Relaxed structures from a DFT study of P substituting for Ru at the coincidence interface of RuAl(110) with Ti-terminated TiN(111)

They can include metastable forms and reference structures, such as a clean host or a free molecule. Learned potentials proposed many of the starting structures, and made any amorphous part.

A periodic cell (Al78N63PRu77Ti84), relaxed in r2SCAN with the first 68 atoms held:
303
Lattice="-2.9827 8.4365 0 -17.8964 -4.2182 0 0.049 0.2962 22.4024" pbc="T T T"
N -12.57 -0.913 18.349
N -15.535 -0.338 18.343
N -14.607 4.693 18.337
N -14.542 -3.151 18.364
N -17.485 -2.55 18.403
N -9.612 -1.518 18.416
N -18.515 0.248 18.357
N -7.617 0.705 18.439
N -10.617 1.309 18.4
N -13.598 1.882 18.378
N -16.556 2.457 18.387
N -19.497 3.048 18.406
N -8.658 3.514 18.415
N -11.647 4.104 18.364
N -3.623 5.074 18.389
N -6.622 5.694 18.447
N -4.571 7.875 18.431
N -4.587 0.071 18.464
N -2.596 2.283 18.455
N -5.631 2.909 18.454
N -9.627 6.313 18.472
Ti -12.896 -2.577 19.523
Ti -15.791 -1.997 19.533
Ti -11.995 2.434 19.497
Ti -0.883 2.808 19.515
Ti -14.958 3.036 19.514
Ti -12.997 5.222 19.54
Ti -4.922 6.165 19.546
Ti -7.98 -0.923 19.558
Ti -10.929 -0.317 19.562
Ti -13.887 0.222 19.587
Ti -2.849 0.608 19.623
Ti -16.855 0.752 19.596
Ti -5.904 1.201 19.615
Ti -8.972 1.828 19.593
Ti -3.946 3.429 19.582
Ti -17.883 3.623 19.553
Ti -7.011 4.033 19.61
Ti -10.038 4.619 19.611
Ti -1.94 5.539 19.564
Ti -7.95 6.827 19.589
Ti -2.895 8.449 19.572
Ru -15.34 4.634 21.64
Ru -18.453 4.808 21.649
Ru -12.335 0.42 21.672
Ru -9.36 0.365 21.673
Ru -15.378 0.53 21.69
Ru -18.414 0.641 21.697
Ru -0.652 0.641 21.748
Ru -12.19 4.625 21.726
Ru -3.452 4.836 21.716
Ru -6.486 0.363 21.788
Ru -9.165 4.659 21.817
Ru -6.302 4.822 21.774
Al -10.859 -1.746 21.929
Al -13.932 -1.593 21.899
Al -17.003 -1.483 21.92
Ru -3.638 0.549 21.852
Al -13.752 2.548 21.922
Al -10.732 2.527 21.921
Al -16.845 2.63 21.941
Al -7.798 2.546 21.99
Al -4.996 2.647 22.024
Al -2.088 2.718 21.974
Al -19.919 2.755 21.967
Al -10.791 6.669 22.092
Al -4.99 6.977 22.1
Al -7.888 6.814 22.215
Al -16.957 -3.951 1.534
Ru -15.447 -1.879 1.529
Ru -12.424 -1.934 1.524
Al -16.936 0.248 1.503
Al -13.908 0.189 1.488
Al -10.908 0.158 1.508
Ru -15.398 2.31 1.539
Al -16.917 4.436 1.486
Al -13.889 4.382 1.504
Al -2.034 4.486 1.542
Ru -9.429 -1.959 1.6
Ru -18.445 -1.841 1.584
Al -7.957 0.179 1.603
Al -2.047 0.272 1.627
Ru -12.385 2.274 1.554
Ru -9.417 2.281 1.596
Ru -6.464 2.317 1.644
Ru -18.427 2.364 1.559
Ru -3.513 2.358 1.632
Al -10.886 4.369 1.597
Al -4.97 4.456 1.623
Ru -3.511 6.602 1.64
Al -5.018 0.224 1.679
Al -7.904 4.41 1.662
Ru -9.441 6.498 1.735
Ru -6.462 6.573 1.742
Al -13.924 -1.903 3.639
Ru -18.418 0.224 3.638
Ru -15.42 0.211 3.598
Ru -12.421 0.198 3.611
Ru -18.403 4.437 3.63
Ru -15.415 4.42 3.616
Al -16.913 -1.891 3.663
Al -10.938 -1.912 3.679
Ru -9.446 0.197 3.672
Ru -0.512 0.229 3.698
Al -19.897 2.336 3.726
Al -16.916 2.322 3.655
Al -13.918 2.31 3.654
Al -10.928 2.31 3.701
Al -2.017 2.334 3.74
Ru -12.431 4.41 3.664
Ru -9.447 4.421 3.732
Ru -3.49 4.451 3.708
Ru -6.478 0.212 3.75
Ru -3.5 0.232 3.76
Al -7.963 2.32 3.75
Al -4.982 2.336 3.781
Ru -6.465 4.445 3.753
Al -10.957 6.531 3.778
Al -7.961 6.548 3.843
Al -4.971 6.558 3.82
Al -16.914 0.197 5.692
Al -13.933 0.21 5.671
Al -10.937 0.228 5.726
Al -16.907 4.42 5.732
Al -13.935 4.436 5.747
Ru -18.373 -1.923 5.789
Ru -15.409 -1.915 5.751
Ru -12.428 -1.892 5.76
Ru -9.466 -1.88 5.834
Al -7.972 0.231 5.831
Al -1.985 0.211 5.839
Ru -18.392 2.298 5.798
Ru -15.429 2.316 5.755
Ru -12.448 2.338 5.774
Ru -9.464 2.35 5.84
Al -19.874 4.404 5.773
Al -10.964 4.449 5.806
Al -4.997 4.435 5.845
Al -1.982 4.409 5.778
Al -4.983 0.236 5.888
Ru -6.497 2.339 5.872
Ru -3.492 2.328 5.899
Al -7.977 4.461 5.854
Ru -3.47 6.515 5.878
Ru -9.476 6.566 5.9
Ru -6.475 6.571 5.921
Al -13.888 -1.906 7.828
Ru -15.431 0.18 7.77
Ru -12.451 0.256 7.771
Al -13.987 2.344 7.846
Al -16.849 -1.962 7.875
Al -10.952 -1.861 7.905
Ru -18.374 0.144 7.87
Ru -0.466 0.156 7.937
Ru -9.489 0.276 7.9
Al -16.912 2.301 7.885
Al -1.892 2.279 7.899
Al -11.009 2.388 7.907
Ru -18.374 4.391 7.883
Ru -15.422 4.44 7.864
Ru -3.478 4.397 7.938
Ru -12.476 4.474 7.911
Ru -6.487 0.261 7.999
Ru -3.441 0.251 8.041
Al -19.842 2.269 7.963
Al -5.049 2.336 7.992
Al -8.02 2.374 7.992
Ru -9.51 4.488 7.958
Ru -6.507 4.454 7.976
Al -4.971 6.511 8.004
Al -10.986 6.6 8.001
Al -7.984 6.588 8.024
Al -13.949 0.228 9.696
Al -16.833 0.066 9.82
Al -11.057 0.374 9.815
Al -19.742 4.308 9.949
Al -16.83 4.399 9.892
Al -1.844 4.351 9.925
Al -14.039 4.496 9.923
Al -1.755 -0.05 10.036
Al -8.04 0.342 9.979
Al -4.979 0.264 10.034
Al -5.099 4.435 9.98
Al -11.112 4.523 9.997
Al -8.112 4.525 10.011
Ru -15.211 -1.948 10.057
Ru -12.37 -1.757 10.122
Ru -15.53 2.22 10.14
Ru -12.678 2.385 10.094
Ru -18.185 -2.043 10.154
Ru -9.507 -1.76 10.238
Ru -18.359 2.231 10.189
Ru -9.674 2.419 10.181
Ru -3.414 6.3 10.217
Ru -9.518 6.639 10.24
Ru -6.488 6.572 10.219
Ru -6.613 2.413 10.278
P -2.74 2.14 10.492
Ti -12.951 -2.581 12.301
Ti -15.998 -1.991 12.291
Ti -13.886 0.231 12.322
Ti -11.802 2.441 12.302
Ti -14.823 3.023 12.305
Ti -3.918 3.403 12.322
Ti -17.892 3.63 12.338
Ti -12.871 5.23 12.321
Ti -4.974 6.293 12.317
Ti -7.953 6.839 12.32
Ti -7.936 -1.066 12.353
Ti -10.877 -0.453 12.355
Ti -3.06 0.599 12.411
Ti -16.912 0.887 12.372
Ti -6.005 1.186 12.401
Ti -8.848 1.842 12.368
Ti -1.031 2.84 12.396
Ti -6.873 4.017 12.404
Ti -9.846 4.624 12.422
Ti -1.99 5.722 12.358
Ti -3.041 8.456 12.415
N -12.211 0.744 13.441
N -11.239 -2.083 13.475
N -14.266 -1.45 13.452
N -17.254 -0.821 13.497
N -9.246 0.14 13.497
N -1.357 1.162 13.524
N -15.213 1.363 13.468
N -4.317 1.767 13.521
N -18.209 1.98 13.528
N -13.18 3.542 13.498
N -2.331 4.002 13.523
N -16.205 4.148 13.461
N -5.266 4.587 13.507
N -19.235 4.773 13.467
N -8.236 5.173 13.531
N -11.222 5.746 13.516
N -6.289 -0.474 13.568
N -7.237 2.369 13.587
N -10.193 2.955 13.551
N -3.318 6.795 13.554
N -6.298 7.374 13.573
Ti -14.587 -3.136 14.645
Ti -17.555 -2.526 14.697
Ti -9.576 -1.544 14.7
Ti -12.572 -0.93 14.675
Ti -15.569 -0.32 14.671
Ti -18.563 0.301 14.712
Ti -7.62 0.676 14.747
Ti -10.57 1.278 14.69
Ti -13.541 1.862 14.656
Ti -2.647 2.291 14.738
Ti -16.531 2.492 14.678
Ti -5.588 2.881 14.739
Ti -19.522 3.111 14.715
Ti -11.568 4.095 14.726
Ti -14.566 4.7 14.673
Ti -3.634 5.117 14.696
Ti -6.622 5.708 14.73
Ti -9.572 6.298 14.731
Ti -4.629 7.921 14.75
Ti -4.633 0.092 14.756
Ti -8.571 3.5 14.766
N -12.905 -2.605 15.908
N -15.881 -2.004 15.924
N -10.921 -0.39 15.934
N -13.9 0.208 15.91
N -16.879 0.807 15.93
N -11.912 2.415 15.934
N -14.892 3.014 15.916
N -17.872 3.624 15.934
N -12.91 5.236 15.937
N -7.934 -0.99 15.98
N -2.971 0.62 15.993
N -5.948 1.224 16.005
N -8.929 1.821 15.979
N -0.977 2.819 15.959
N -3.962 3.426 15.977
N -6.938 4.039 15.996
N -9.925 4.642 15.981
N -1.971 5.635 15.96
N -4.953 6.242 15.984
N -7.931 6.846 16.003
N -2.962 8.447 15.963
Ti -14.213 -1.466 17.144
Ti -13.265 3.557 17.149
Ti -11.24 -2.058 17.171
Ti -17.205 -0.876 17.171
Ti -6.279 -0.452 17.238
Ti -9.281 0.164 17.214
Ti -12.26 0.76 17.183
Ti -1.29 1.137 17.23
Ti -15.222 1.345 17.189
Ti -18.194 1.922 17.202
Ti -7.27 2.358 17.239
Ti -10.272 2.962 17.189
Ti -2.312 3.942 17.21
Ti -16.23 4.162 17.155
Ti -5.302 4.563 17.231
Ti -19.192 4.757 17.196
Ti -11.268 5.782 17.224
Ti -3.269 6.753 17.218
Ti -6.267 7.377 17.244
Ti -4.27 1.752 17.274
Ti -8.297 5.192 17.263

A periodic cell (Al78N63PRu77Ti84), relaxed in r2SCAN with the first 68 atoms held:
303
Lattice="-2.9827 8.4365 0 -17.8964 -4.2182 0 0.049 0.2962 22.4024" pbc="T T T"
N -12.57 -0.913 18.349
N -15.535 -0.338 18.343
N -14.607 4.693 18.337
N -14.542 -3.151 18.364
N -17.485 -2.55 18.403
N -9.612 -1.518 18.416
N -18.515 0.248 18.357
N -7.617 0.705 18.439
N -10.617 1.309 18.4
N -13.598 1.882 18.378
N -16.556 2.457 18.387
N -19.497 3.048 18.406
N -8.658 3.514 18.415
N -11.647 4.104 18.364
N -3.623 5.074 18.389
N -6.622 5.694 18.447
N -4.571 7.875 18.431
N -4.587 0.071 18.464
N -2.596 2.283 18.455
N -5.631 2.909 18.454
N -9.627 6.313 18.472
Ti -12.896 -2.577 19.523
Ti -15.791 -1.997 19.533
Ti -11.995 2.434 19.497
Ti -0.883 2.808 19.515
Ti -14.958 3.036 19.514
Ti -12.997 5.222 19.54
Ti -4.922 6.165 19.546
Ti -7.98 -0.923 19.558
Ti -10.929 -0.317 19.562
Ti -13.887 0.222 19.587
Ti -2.849 0.608 19.623
Ti -16.855 0.752 19.596
Ti -5.904 1.201 19.615
Ti -8.972 1.828 19.593
Ti -3.946 3.429 19.582
Ti -17.883 3.623 19.553
Ti -7.011 4.033 19.61
Ti -10.038 4.619 19.611
Ti -1.94 5.539 19.564
Ti -7.95 6.827 19.589
Ti -2.895 8.449 19.572
Ru -15.34 4.634 21.64
Ru -18.453 4.808 21.649
Ru -12.335 0.42 21.672
Ru -9.36 0.365 21.673
Ru -15.378 0.53 21.69
Ru -18.414 0.641 21.697
Ru -0.652 0.641 21.748
Ru -12.19 4.625 21.726
Ru -3.452 4.836 21.716
Ru -6.486 0.363 21.788
Ru -9.165 4.659 21.817
Ru -6.302 4.822 21.774
Al -10.859 -1.746 21.929
Al -13.932 -1.593 21.899
Al -17.003 -1.483 21.92
Ru -3.638 0.549 21.852
Al -13.752 2.548 21.922
Al -10.732 2.527 21.921
Al -16.845 2.63 21.941
Al -7.798 2.546 21.99
Al -4.996 2.647 22.024
Al -2.088 2.718 21.974
Al -19.919 2.755 21.967
Al -10.791 6.669 22.092
Al -4.99 6.977 22.1
Al -7.888 6.814 22.215
Al -16.961 -3.956 1.543
Ru -15.453 -1.889 1.532
Ru -12.428 -1.945 1.523
Al -10.912 0.149 1.508
Al -16.941 0.241 1.505
Al -13.911 0.181 1.487
Ru -15.403 2.302 1.54
Al -16.926 4.428 1.494
Al -13.892 4.373 1.501
Al -2.038 4.481 1.545
Ru -9.433 -1.969 1.6
Ru -18.447 -1.846 1.587
Al -7.962 0.168 1.599
Al -2.05 0.266 1.629
Ru -12.388 2.265 1.553
Ru -9.42 2.272 1.598
Ru -6.468 2.306 1.642
Ru -18.432 2.356 1.563
Ru -3.515 2.352 1.632
Al -10.89 4.36 1.598
Al -4.974 4.45 1.619
Ru -3.514 6.599 1.641
Al -5.016 0.215 1.682
Al -7.908 4.401 1.662
Ru -9.444 6.488 1.734
Ru -6.464 6.564 1.742
Al -13.926 -1.923 3.634
Ru -18.428 0.217 3.643
Ru -15.426 0.192 3.598
Ru -12.428 0.18 3.611
Ru -18.419 4.424 3.645
Ru -15.419 4.402 3.616
Al -16.935 -1.901 3.68
Al -10.945 -1.929 3.68
Ru -9.451 0.181 3.672
Ru -6.486 0.192 3.744
Ru -0.525 0.226 3.712
Al -19.91 2.329 3.734
Al -16.924 2.31 3.662
Al -13.923 2.291 3.652
Al -10.935 2.291 3.702
Al -2.018 2.329 3.741
Ru -12.438 4.391 3.663
Ru -9.451 4.402 3.732
Ru -3.506 4.442 3.705
Ru -3.497 0.217 3.766
Al -7.965 2.302 3.756
Al -4.995 2.317 3.77
Ru -6.469 4.425 3.75
Al -10.965 6.51 3.776
Al -7.965 6.529 3.838
Al -4.976 6.546 3.819
Ru -15.407 -1.947 5.74
Al -16.911 0.177 5.685
Al -13.944 0.182 5.673
Al -10.946 0.201 5.728
Al -16.905 4.389 5.732
Al -13.943 4.41 5.749
Ru -18.417 -1.912 5.843
Ru -12.438 -1.918 5.762
Ru -9.474 -1.905 5.834
Al -7.981 0.206 5.823
Ru -18.41 2.286 5.808
Ru -15.431 2.289 5.755
Ru -12.458 2.309 5.774
Ru -9.473 2.322 5.841
Al -19.907 4.404 5.803
Al -10.976 4.419 5.803
Al -4.988 4.422 5.847
Al -2.04 4.408 5.767
Al -5 0.198 5.872
Al -1.979 0.198 5.885
Ru -6.493 2.315 5.884
Ru -3.51 2.29 5.862
Al -7.985 4.426 5.853
Ru -9.484 6.532 5.895
Ru -6.481 6.532 5.914
Ru -3.49 6.541 5.891
Al -16.835 -1.969 7.827
Al -13.899 -1.948 7.83
Ru -18.41 0.147 7.821
Ru -15.447 0.137 7.784
Ru -12.468 0.219 7.772
Al -13.994 2.304 7.849
Al -10.96 -1.895 7.906
Ru -9.494 0.246 7.9
Al -16.904 2.259 7.888
Al -11.021 2.348 7.907
Ru -18.379 4.353 7.886
Ru -15.432 4.401 7.872
Ru -12.486 4.437 7.911
Ru -3.499 4.369 7.942
Ru -6.51 0.217 7.98
Ru -3.485 0.173 7.993
Al -19.893 2.236 7.963
Al -8.02 2.345 8
Al -5.015 2.292 7.999
Al -2.036 2.252 7.963
Ru -9.526 4.446 7.954
Ru -6.515 4.426 7.968
Al -8.005 6.536 8.021
Al -4.963 6.509 8.009
Al -10.999 6.561 8
Ru -0.429 0.217 8.101
Al -13.964 0.163 9.706
Al -16.858 -0.031 9.804
Al -11.071 0.323 9.806
Al -2.033 4.228 9.922
Al -16.822 4.317 9.903
Al -14.034 4.455 9.926
Al -1.972 0.07 10.031
Al -4.981 0.151 10.021
Al -8.025 0.327 9.977
Al -19.59 3.998 10.011
Al -5.038 4.401 9.977
Al -11.128 4.475 9.997
Al -8.116 4.456 9.991
Ru -15.265 -2.035 10.064
Ru -12.398 -1.813 10.107
Ru -12.682 2.33 10.097
Ru -9.513 -1.783 10.24
Ru -18.337 1.939 10.18
Ru -15.525 2.168 10.158
Ru -3.547 2.221 10.25
Ru -9.681 2.374 10.183
Ru -3.461 6.389 10.206
Ru -6.497 6.477 10.226
Ru -9.533 6.582 10.248
Ru -6.546 2.385 10.265
P -17.741 -2.406 10.39
Ti -12.933 -2.586 12.302
Ti -13.866 0.237 12.331
Ti -11.793 2.44 12.301
Ti -1.027 2.82 12.298
Ti -14.813 3.024 12.313
Ti -12.86 5.23 12.32
Ti -1.984 5.746 12.311
Ti -4.979 6.313 12.319
Ti -7.955 6.829 12.336
Ti -15.962 -1.987 12.364
Ti -7.916 -1.064 12.357
Ti -10.857 -0.448 12.354
Ti -3.085 0.62 12.392
Ti -16.881 0.929 12.365
Ti -5.948 1.211 12.397
Ti -8.833 1.842 12.37
Ti -3.942 3.451 12.358
Ti -17.873 3.635 12.37
Ti -6.88 4.026 12.401
Ti -9.844 4.625 12.413
Ti -3.062 8.491 12.397
N -12.198 0.747 13.446
N -16.251 -3.659 13.479
N -11.23 -2.081 13.474
N -14.252 -1.446 13.46
N -17.252 -0.808 13.458
N -9.234 0.143 13.496
N -1.364 1.187 13.5
N -15.193 1.368 13.481
N -18.21 1.984 13.524
N -13.17 3.545 13.502
N -2.315 4.016 13.475
N -16.197 4.15 13.469
N -5.275 4.606 13.523
N -8.237 5.174 13.539
N -11.217 5.75 13.516
N -3.315 6.809 13.548
N -6.283 -0.461 13.563
N -4.308 1.785 13.559
N -7.225 2.369 13.579
N -10.185 2.955 13.551
N -6.302 7.395 13.573
Ti -14.569 -3.136 14.662
Ti -17.562 -2.51 14.7
Ti -9.569 -1.54 14.702
Ti -12.569 -0.929 14.675
Ti -15.568 -0.312 14.677
Ti -18.552 0.295 14.665
Ti -7.608 0.682 14.743
Ti -10.562 1.276 14.69
Ti -13.531 1.865 14.662
Ti -2.629 2.296 14.71
Ti -16.525 2.495 14.688
Ti -19.526 3.116 14.705
Ti -11.56 4.097 14.726
Ti -14.562 4.701 14.675
Ti -3.632 5.137 14.708
Ti -6.608 5.717 14.726
Ti -9.574 6.3 14.733
Ti -4.627 7.948 14.733
Ti -4.641 0.088 14.774
Ti -5.601 2.902 14.761
Ti -8.567 3.503 14.766
N -12.899 -2.604 15.911
N -15.883 -2.001 15.925
N -10.916 -0.388 15.935
N -13.897 0.208 15.912
N -16.878 0.809 15.93
N -11.906 2.417 15.936
N -0.973 2.827 15.946
N -14.888 3.016 15.919
N -17.873 3.624 15.934
N -12.905 5.237 15.936
N -1.966 5.637 15.949
N -7.931 -0.987 15.981
N -2.967 0.628 15.991
N -5.946 1.229 16.008
N -8.925 1.823 15.979
N -3.955 3.436 15.976
N -6.94 4.046 16
N -9.923 4.644 15.982
N -4.948 6.252 15.981
N -7.932 6.851 16.007
N -2.963 8.455 15.957
Ti -14.212 -1.463 17.148
Ti -11.239 -2.056 17.17
Ti -17.204 -0.871 17.171
Ti -6.281 -0.448 17.241
Ti -9.278 0.165 17.215
Ti -12.258 0.76 17.184
Ti -1.289 1.139 17.228
Ti -15.219 1.346 17.192
Ti -18.196 1.92 17.196
Ti -7.269 2.357 17.241
Ti -10.27 2.963 17.19
Ti -13.264 3.558 17.15
Ti -2.309 3.944 17.2
Ti -16.228 4.162 17.159
Ti -5.301 4.565 17.237
Ti -19.193 4.759 17.196
Ti -11.266 5.782 17.225
Ti -3.272 6.757 17.211
Ti -6.263 7.379 17.246
Ti -4.265 1.758 17.27
Ti -8.294 5.194 17.258

A periodic cell (Al78N63PRu77Ti84), relaxed in r2SCAN with the first 68 atoms held:
303
Lattice="-2.9827 8.4365 0 -17.8964 -4.2182 0 0.049 0.2962 22.4024" pbc="T T T"
N -12.57 -0.913 18.349
N -15.535 -0.338 18.343
N -14.607 4.693 18.337
N -14.542 -3.151 18.364
N -17.485 -2.55 18.403
N -9.612 -1.518 18.416
N -18.515 0.248 18.357
N -7.617 0.705 18.439
N -10.617 1.309 18.4
N -13.598 1.882 18.378
N -16.556 2.457 18.387
N -19.497 3.048 18.406
N -8.658 3.514 18.415
N -11.647 4.104 18.364
N -3.623 5.074 18.389
N -6.622 5.694 18.447
N -4.571 7.875 18.431
N -4.587 0.071 18.464
N -2.596 2.283 18.455
N -5.631 2.909 18.454
N -9.627 6.313 18.472
Ti -12.896 -2.577 19.523
Ti -15.791 -1.997 19.533
Ti -11.995 2.434 19.497
Ti -0.883 2.808 19.515
Ti -14.958 3.036 19.514
Ti -12.997 5.222 19.54
Ti -4.922 6.165 19.546
Ti -7.98 -0.923 19.558
Ti -10.929 -0.317 19.562
Ti -13.887 0.222 19.587
Ti -2.849 0.608 19.623
Ti -16.855 0.752 19.596
Ti -5.904 1.201 19.615
Ti -8.972 1.828 19.593
Ti -3.946 3.429 19.582
Ti -17.883 3.623 19.553
Ti -7.011 4.033 19.61
Ti -10.038 4.619 19.611
Ti -1.94 5.539 19.564
Ti -7.95 6.827 19.589
Ti -2.895 8.449 19.572
Ru -15.34 4.634 21.64
Ru -18.453 4.808 21.649
Ru -12.335 0.42 21.672
Ru -9.36 0.365 21.673
Ru -15.378 0.53 21.69
Ru -18.414 0.641 21.697
Ru -0.652 0.641 21.748
Ru -12.19 4.625 21.726
Ru -3.452 4.836 21.716
Ru -6.486 0.363 21.788
Ru -9.165 4.659 21.817
Ru -6.302 4.822 21.774
Al -10.859 -1.746 21.929
Al -13.932 -1.593 21.899
Al -17.003 -1.483 21.92
Ru -3.638 0.549 21.852
Al -13.752 2.548 21.922
Al -10.732 2.527 21.921
Al -16.845 2.63 21.941
Al -7.798 2.546 21.99
Al -4.996 2.647 22.024
Al -2.088 2.718 21.974
Al -19.919 2.755 21.967
Al -10.791 6.669 22.092
Al -4.99 6.977 22.1
Al -7.888 6.814 22.215
Al -16.947 -3.949 1.533
Ru -15.442 -1.875 1.532
Ru -12.417 -1.932 1.525
Al -13.904 0.191 1.488
Al -10.899 0.159 1.509
Al -16.928 0.251 1.507
Ru -15.393 2.315 1.537
Al -16.913 4.44 1.485
Al -13.878 4.385 1.508
Al -2.024 4.488 1.542
Ru -9.421 -1.959 1.604
Ru -18.436 -1.837 1.586
Al -7.947 0.175 1.604
Al -2.037 0.271 1.623
Ru -12.377 2.277 1.554
Ru -9.408 2.281 1.598
Ru -6.456 2.311 1.644
Ru -18.42 2.367 1.559
Ru -3.502 2.359 1.629
Al -10.876 4.367 1.606
Al -4.964 4.454 1.627
Ru -3.503 6.604 1.638
Al -5.006 0.219 1.675
Al -7.895 4.405 1.667
Ru -9.433 6.491 1.737
Ru -6.454 6.567 1.741
Al -13.914 -1.893 3.64
Ru -18.405 0.234 3.645
Ru -15.41 0.218 3.605
Ru -12.411 0.206 3.607
Al -13.912 2.32 3.645
Ru -18.391 4.448 3.632
Ru -15.405 4.43 3.615
Al -16.906 -1.881 3.677
Al -10.923 -1.906 3.686
Ru -9.428 0.196 3.673
Ru -6.452 0.202 3.743
Ru -0.495 0.239 3.694
Al -19.879 2.345 3.72
Al -16.904 2.332 3.658
Al -10.905 2.31 3.705
Al -1.993 2.338 3.736
Ru -12.41 4.416 3.674
Ru -9.423 4.412 3.749
Ru -3.471 4.454 3.707
Ru -3.475 0.226 3.752
Al -7.94 2.31 3.76
Al -4.957 2.331 3.767
Ru -6.447 4.435 3.762
Al -10.934 6.525 3.791
Al -7.942 6.537 3.847
Al -4.951 6.555 3.811
Al -16.9 0.212 5.703
Al -13.905 0.228 5.678
Al -10.936 0.234 5.716
Al -16.889 4.436 5.734
Al -13.929 4.459 5.742
Ru -18.371 -1.907 5.817
Ru -15.388 -1.895 5.758
Ru -12.418 -1.878 5.761
Ru -9.44 -1.873 5.844
Al -7.909 0.222 5.804
Al -1.961 0.209 5.836
Ru -18.379 2.317 5.802
Ru -15.412 2.33 5.757
Ru -12.443 2.358 5.752
Al -19.854 4.432 5.773
Al -10.922 4.443 5.834
Al -1.969 4.424 5.789
Al -4.952 0.21 5.864
Ru -9.426 2.323 5.867
Ru -6.432 2.34 5.868
Ru -3.453 2.316 5.871
Al -7.965 4.432 5.897
Al -4.939 4.436 5.853
Ru -9.437 6.522 5.923
Ru -6.439 6.538 5.913
Ru -3.441 6.538 5.866
Al -13.864 -1.882 7.841
Ru -15.392 0.203 7.772
Ru -12.408 0.28 7.797
Al -13.962 2.364 7.842
Al -11.027 2.374 7.832
Al -16.828 -1.934 7.889
Al -10.949 -1.84 7.909
Ru -18.347 0.167 7.872
Ru -0.428 0.176 7.928
Ru -9.426 0.258 7.86
Al -16.895 2.316 7.887
Ru -18.349 4.416 7.883
Ru -3.423 4.41 7.947
Ru -15.403 4.459 7.872
Ru -12.466 4.493 7.903
Ru -3.424 0.199 7.98
Ru -6.434 0.251 7.977
Al -19.824 2.287 7.97
Al -4.917 2.327 7.994
Al -1.92 2.28 7.977
Al -7.887 2.361 7.97
Ru -6.452 4.45 7.978
Al -7.958 6.543 8.025
Al -4.917 6.523 8.005
Al -10.926 6.596 7.996
Ru -9.522 4.376 8.142
Al -13.919 0.278 9.707
Al -16.808 0.104 9.809
Al -10.984 0.458 9.82
Al -1.882 4.315 9.946
Al -19.718 4.359 9.948
Al -16.822 4.431 9.896
Al -14.04 4.557 9.937
Al -1.816 0.126 9.998
Al -4.879 0.207 10.024
Al -7.864 0.392 9.973
Al -7.938 4.505 10.021
Al -4.928 4.467 9.973
Al -11.274 4.796 10.033
Ru -15.185 -1.903 10.072
Ru -15.49 2.263 10.126
Ru -12.604 2.45 10.085
Ru -18.162 -1.995 10.165
Ru -12.344 -1.7 10.153
Ru -9.501 -1.545 10.213
Ru -18.35 2.232 10.201
Ru -3.385 6.44 10.22
Ru -6.419 6.548 10.225
Ru -9.457 6.615 10.237
Ru -3.336 2.256 10.26
Ru -6.324 2.425 10.259
P -10.045 2.799 10.316
Ti -12.972 -2.581 12.307
Ti -16.017 -1.988 12.292
Ti -7.953 -1.058 12.327
Ti -13.912 0.224 12.331
Ti -8.879 1.822 12.303
Ti -1.055 2.819 12.34
Ti -14.842 3.029 12.308
Ti -17.901 3.629 12.333
Ti -4.977 6.306 12.328
Ti -7.952 6.828 12.331
Ti -10.923 -0.467 12.37
Ti -3.066 0.613 12.382
Ti -16.931 0.885 12.366
Ti -5.982 1.184 12.375
Ti -11.827 2.442 12.352
Ti -3.958 3.42 12.36
Ti -6.87 4.014 12.408
Ti -9.842 4.613 12.396
Ti -12.904 5.242 12.365
Ti -2.003 5.734 12.355
Ti -3.057 8.465 12.403
N -11.259 -2.083 13.496
N -14.281 -1.451 13.461
N -17.275 -0.821 13.488
N -9.258 0.145 13.486
N -12.231 0.744 13.457
N -1.373 1.166 13.512
N -15.23 1.363 13.468
N -4.326 1.761 13.541
N -18.221 1.98 13.528
N -7.26 2.354 13.541
N -10.202 2.956 13.537
N -13.191 3.547 13.503
N -2.346 4.005 13.509
N -16.22 4.146 13.467
N -5.281 4.595 13.529
N -19.248 4.773 13.465
N -8.24 5.172 13.534
N -11.225 5.746 13.503
N -6.295 -0.476 13.558
N -3.324 6.805 13.563
N -6.306 7.389 13.573
Ti -14.599 -3.134 14.648
Ti -17.571 -2.522 14.689
Ti -9.577 -1.542 14.699
Ti -12.583 -0.932 14.681
Ti -15.583 -0.321 14.673
Ti -18.577 0.296 14.704
Ti -7.627 0.677 14.722
Ti -10.573 1.276 14.697
Ti -13.558 1.867 14.665
Ti -2.649 2.293 14.72
Ti -16.543 2.488 14.678
Ti -19.533 3.113 14.71
Ti -8.589 3.489 14.744
Ti -11.569 4.101 14.728
Ti -14.576 4.698 14.684
Ti -3.643 5.129 14.72
Ti -6.62 5.708 14.73
Ti -9.594 6.296 14.722
Ti -4.636 7.931 14.748
Ti -4.645 0.083 14.768
Ti -5.614 2.886 14.754
N -12.914 -2.605 15.915
N -15.89 -2.004 15.925
N -10.925 -0.388 15.934
N -13.91 0.208 15.913
N -16.886 0.807 15.929
N -11.916 2.415 15.935
N -14.902 3.012 15.92
N -17.879 3.624 15.934
N -12.913 5.238 15.938
N -7.938 -0.988 15.974
N -2.977 0.621 15.992
N -5.959 1.221 15.999
N -8.933 1.819 15.967
N -0.982 2.821 15.956
N -3.972 3.427 15.98
N -6.951 4.037 15.994
N -9.927 4.64 15.977
N -1.974 5.635 15.959
N -4.962 6.245 15.987
N -7.942 6.846 16
N -2.968 8.451 15.962
Ti -14.218 -1.465 17.148
Ti -11.243 -2.055 17.172
Ti -17.208 -0.877 17.168
Ti -6.284 -0.451 17.237
Ti -9.282 0.165 17.209
Ti -12.263 0.76 17.185
Ti -1.294 1.139 17.227
Ti -15.225 1.346 17.193
Ti -18.199 1.921 17.199
Ti -7.273 2.355 17.235
Ti -10.275 2.964 17.19
Ti -13.267 3.557 17.154
Ti -2.315 3.939 17.207
Ti -16.233 4.161 17.158
Ti -5.307 4.562 17.238
Ti -19.196 4.758 17.195
Ti -11.27 5.781 17.225
Ti -3.272 6.753 17.212
Ti -6.267 7.376 17.247
Ti -4.271 1.753 17.269
Ti -8.298 5.192 17.256
